Relaxed structures: P4/nmm CaHI(001) on R-3 CaSnO3(0001)

5 cells of CaHI(001) on 3 of CaSnO3(0001), with [110] along [1-210]; the film is strained by +0.8% and −3.0% in the plane and +1.7% along its normal. The learned potential PET-MAD placed the film on the substrate, for up to three pairs of terminations. DFT then relaxed up to 6 Å on each side of the interface, with the rest of the substrate held and the rest of the film rigid, and the same atoms of each slab alone.

The interface (54 Ca, 30 H, 30 I, 72 O and 24 Sn atoms), relaxed in r2SCAN+rVV10:
210
Lattice="5.5036 0 0 -2.7518 14.2987 0 0 0 60.48" pbc="T T F"
Ca 0.001 -0.001 7.571
Ca 2.753 4.766 7.571
Ca 0.001 9.532 7.571
O 3.435 0.041 8.238
O 1.07 1.768 8.241
O 3.751 2.955 8.241
O 0.683 4.807 8.238
O 3.822 6.534 8.241
O 0.999 7.722 8.241
O 3.435 9.573 8.238
O 1.07 11.301 8.241
O -1.753 12.488 8.241
Sn 0.001 3.176 9.262
Sn 2.753 7.942 9.262
Sn 0.001 12.709 9.262
Sn 2.752 1.588 9.477
Sn 0.001 6.354 9.477
Sn 2.752 11.12 9.477
O 4.527 1.83 10.547
O 1.655 3.001 10.548
O -0.673 4.697 10.55
O 1.775 6.596 10.547
O -1.096 7.768 10.548
O 2.079 9.463 10.55
O -0.977 11.362 10.547
O 1.655 12.534 10.548
O -0.673 14.229 10.55
Ca 2.753 4.765 11.498
Ca 0.001 9.531 11.498
Ca -2.75 14.297 11.498
Ca 0 3.178 12.375
Ca 2.752 7.944 12.375
Ca 0 12.71 12.375
O 3.876 0.171 13.313
O 0.962 1.324 13.313
O 3.418 3.271 13.313
O 1.124 4.937 13.313
O 3.713 6.091 13.313
O 0.666 8.037 13.313
O -1.628 9.703 13.313
O 0.962 10.857 13.313
O -2.086 12.804 13.313
Sn 2.752 1.589 14.286
Sn 0 6.355 14.286
Sn 2.752 11.121 14.286
Sn 0 0 14.666
Sn 2.752 4.766 14.666
Sn 0 9.533 14.666
O 1.79 0.264 15.64
O 4.379 1.418 15.64
O 2.086 3.084 15.64
O -0.962 5.031 15.64
O 1.628 6.184 15.64
O -0.666 7.85 15.64
O 1.79 9.797 15.64
O -1.124 10.951 15.64
O 2.086 12.616 15.64
Ca 0 3.178 16.577
Ca 2.752 7.944 16.577
Ca 0 12.71 16.577
Ca 2.752 1.589 17.46
Ca 0 6.355 17.46
Ca 2.752 11.121 17.46
O 0.666 1.683 18.397
O 3.876 3.348 18.397
O 0.962 4.502 18.397
O 3.418 6.449 18.397
O 1.124 8.114 18.397
O 3.713 9.268 18.397
O 0.666 11.215 18.397
O -1.628 12.881 18.397
O 0.962 14.034 18.397
Sn 0 0 19.371
Sn 2.752 4.766 19.371
Sn 0 9.533 19.371
Sn 0 3.178 19.751
Sn 2.752 7.944 19.751
Sn 0 12.71 19.751
O 4.838 1.495 20.724
O 1.79 3.442 20.724
O 4.38 4.596 20.724
O 2.086 6.261 20.724
O -0.962 8.208 20.724
O 1.628 9.362 20.724
O -0.666 11.027 20.724
O 1.79 12.974 20.724
O -1.124 14.128 20.724
Ca 2.75 1.596 21.674
Ca 0.001 6.354 21.657
Ca 2.75 11.118 21.666
Ca 5.495 0.001 22.514
Ca 2.753 4.784 22.54
Ca 0.002 9.52 22.539
O 3.462 0.069 23.544
O 1.064 1.732 23.545
O 3.711 2.948 23.511
O 0.679 4.826 23.501
O 3.864 6.541 23.492
O 1.002 7.698 23.488
O 3.43 9.611 23.499
O 1.076 11.291 23.508
O -1.8 12.507 23.544
Sn -0.015 3.195 24.589
Sn 2.768 7.942 24.573
Sn -0.009 12.705 24.594
Sn 2.741 1.601 24.804
Sn 0.016 6.368 24.78
Sn 2.737 11.107 24.793
O 4.465 1.882 25.849
O 1.652 2.988 25.829
O -0.671 4.756 25.818
O 1.773 6.577 25.797
O -1.046 7.779 25.799
O 2.079 9.472 25.817
O -1.033 11.362 25.832
O 1.641 12.459 25.847
O -0.634 14.261 25.844
Ca 5.483 -0.001 26.246
Ca 2.753 4.752 26.45
Ca 0.004 9.564 26.46
I 3.689 3.114 29.318
I 0.928 5.99 29.299
I 3.676 8.827 29.309
I 0.928 11.693 29.291
I 0.934 0.27 29.379
Ca 3.683 0.255 30.941
Ca 0.931 3.146 30.919
Ca 3.681 5.982 30.932
Ca 0.926 8.847 30.937
Ca -1.823 11.682 30.905
H 2.302 1.695 32.151
H 5.054 1.701 32.153
H -0.446 4.559 32.158
H 2.304 4.559 32.16
H -0.446 7.412 32.156
H 2.307 7.417 32.154
H -0.451 10.269 32.159
H 2.307 10.267 32.155
H -0.451 13.127 32.15
H 2.304 13.123 32.152
Ca 0.926 0.262 33.376
Ca 3.68 3.126 33.377
Ca 0.929 5.985 33.38
Ca 3.68 8.844 33.382
Ca 0.927 11.699 33.373
I 3.68 0.264 34.972
I 0.928 3.123 34.972
I 3.68 5.983 34.972
I 0.928 8.843 34.972
I -1.824 11.703 34.972
I 0.93 0.263 38.199
I 3.682 3.123 38.199
I 0.93 5.982 38.199
I 3.682 8.842 38.199
I 0.93 11.702 38.199
Ca 3.682 0.263 39.805
Ca 0.93 3.123 39.805
Ca 3.682 5.982 39.805
Ca 0.93 8.842 39.805
Ca -1.822 11.702 39.805
H 2.307 1.691 41.042
H 5.056 1.694 41.039
H -0.445 4.551 41.042
H 2.304 4.554 41.039
H -0.448 7.414 41.039
H 2.307 7.411 41.042
H -0.445 10.27 41.042
H 2.304 10.274 41.039
H -0.448 13.133 41.039
H 2.307 13.13 41.042
Ca 0.929 0.265 42.274
Ca 3.68 3.124 42.274
Ca 0.929 5.984 42.274
Ca 3.68 8.844 42.274
Ca 0.929 11.704 42.274
I 3.68 0.264 43.881
I 0.928 3.123 43.881
I 3.68 5.983 43.881
I 0.928 8.843 43.881
I -1.824 11.703 43.881
I 0.93 0.263 47.108
I 3.682 3.123 47.108
I 0.93 5.982 47.108
I 3.682 8.842 47.108
I 0.93 11.702 47.108
Ca 3.682 0.263 48.714
Ca 0.93 3.123 48.714
Ca 3.682 5.982 48.714
Ca 0.93 8.842 48.714
Ca -1.822 11.702 48.714
H 2.305 1.694 49.943
H 5.059 1.694 49.941
H -0.446 4.553 49.943
H 2.307 4.554 49.941
H -0.445 7.414 49.941
H 2.305 7.413 49.943
H -0.446 10.273 49.943
H 2.307 10.273 49.941
H -0.445 13.133 49.941
H 2.305 13.133 49.943
Ca 0.932 0.266 51.172
Ca 3.684 3.126 51.172
Ca 0.932 5.986 51.172
Ca 3.684 8.846 51.172
Ca 0.932 11.705 51.172
I 3.684 0.266 52.787
I 0.932 3.126 52.787
I 3.684 5.985 52.787
I 0.932 8.845 52.787
I -1.819 11.705 52.787

The strained slab of P4/nmm CaHI(001) alone (30 Ca, 30 H and 30 I atoms), relaxed in r2SCAN+rVV10:
90
Lattice="5.5036 0 0 -2.7518 14.2987 0 0 0 38.4" pbc="T T F"
I 0.913 0.279 7.47
I 3.666 3.14 7.467
I 0.916 5.999 7.466
I 3.666 8.859 7.468
I 0.912 11.717 7.47
Ca 3.664 0.282 9.084
Ca 0.913 3.142 9.082
Ca 3.666 6.004 9.081
Ca 0.915 8.862 9.081
Ca -1.839 11.721 9.087
H 2.288 1.711 10.31
H 5.041 1.709 10.308
H -0.464 4.57 10.308
H 2.289 4.571 10.308
H -0.464 7.43 10.304
H 2.288 7.43 10.309
H -0.466 10.291 10.309
H 2.29 10.288 10.309
H -0.465 13.149 10.31
H 2.288 13.148 10.311
Ca 0.912 0.28 11.539
Ca 3.664 3.141 11.539
Ca 0.913 6 11.537
Ca 3.666 8.859 11.538
Ca 0.913 11.719 11.538
I 3.666 0.279 13.119
I 0.915 3.139 13.119
I 3.666 5.998 13.119
I 0.915 8.858 13.119
I -1.837 11.718 13.119
I 0.917 0.278 16.346
I 3.669 3.138 16.346
I 0.917 5.998 16.346
I 3.668 8.857 16.346
I 0.917 11.717 16.346
Ca 3.669 0.278 17.952
Ca 0.917 3.138 17.952
Ca 3.669 5.998 17.952
Ca 0.917 8.857 17.952
Ca -1.835 11.717 17.952
H 2.294 1.706 19.188
H 5.043 1.71 19.186
H -0.458 4.566 19.188
H 2.291 4.569 19.186
H -0.461 7.429 19.186
H 2.294 7.426 19.188
H -0.458 10.286 19.188
H 2.291 10.289 19.186
H -0.461 13.149 19.186
H 2.294 13.145 19.188
Ca 0.915 0.28 20.421
Ca 3.667 3.14 20.421
Ca 0.915 6 20.421
Ca 3.667 8.859 20.421
Ca 0.916 11.719 20.421
I 3.666 0.279 22.028
I 0.915 3.139 22.028
I 3.666 5.998 22.028
I 0.915 8.858 22.028
I -1.837 11.718 22.028
I 0.917 0.278 25.255
I 3.669 3.138 25.255
I 0.917 5.998 25.255
I 3.668 8.857 25.255
I 0.917 11.717 25.255
Ca 3.669 0.278 26.861
Ca 0.917 3.138 26.861
Ca 3.669 5.998 26.861
Ca 0.917 8.857 26.861
Ca -1.835 11.717 26.861
H 2.292 1.709 28.09
H 5.046 1.709 28.088
H -0.459 4.569 28.09
H 2.294 4.569 28.088
H -0.458 7.429 28.088
H 2.292 7.428 28.09
H -0.459 10.288 28.09
H 2.294 10.289 28.088
H -0.458 13.148 28.088
H 2.292 13.148 28.09
Ca 0.919 0.282 29.318
Ca 3.671 3.141 29.318
Ca 0.919 6.001 29.318
Ca 3.671 8.861 29.318
Ca 0.919 11.721 29.318
I 3.671 0.281 30.934
I 0.919 3.141 30.934
I 3.671 6 30.934
I 0.919 8.86 30.934
I -1.832 11.72 30.934
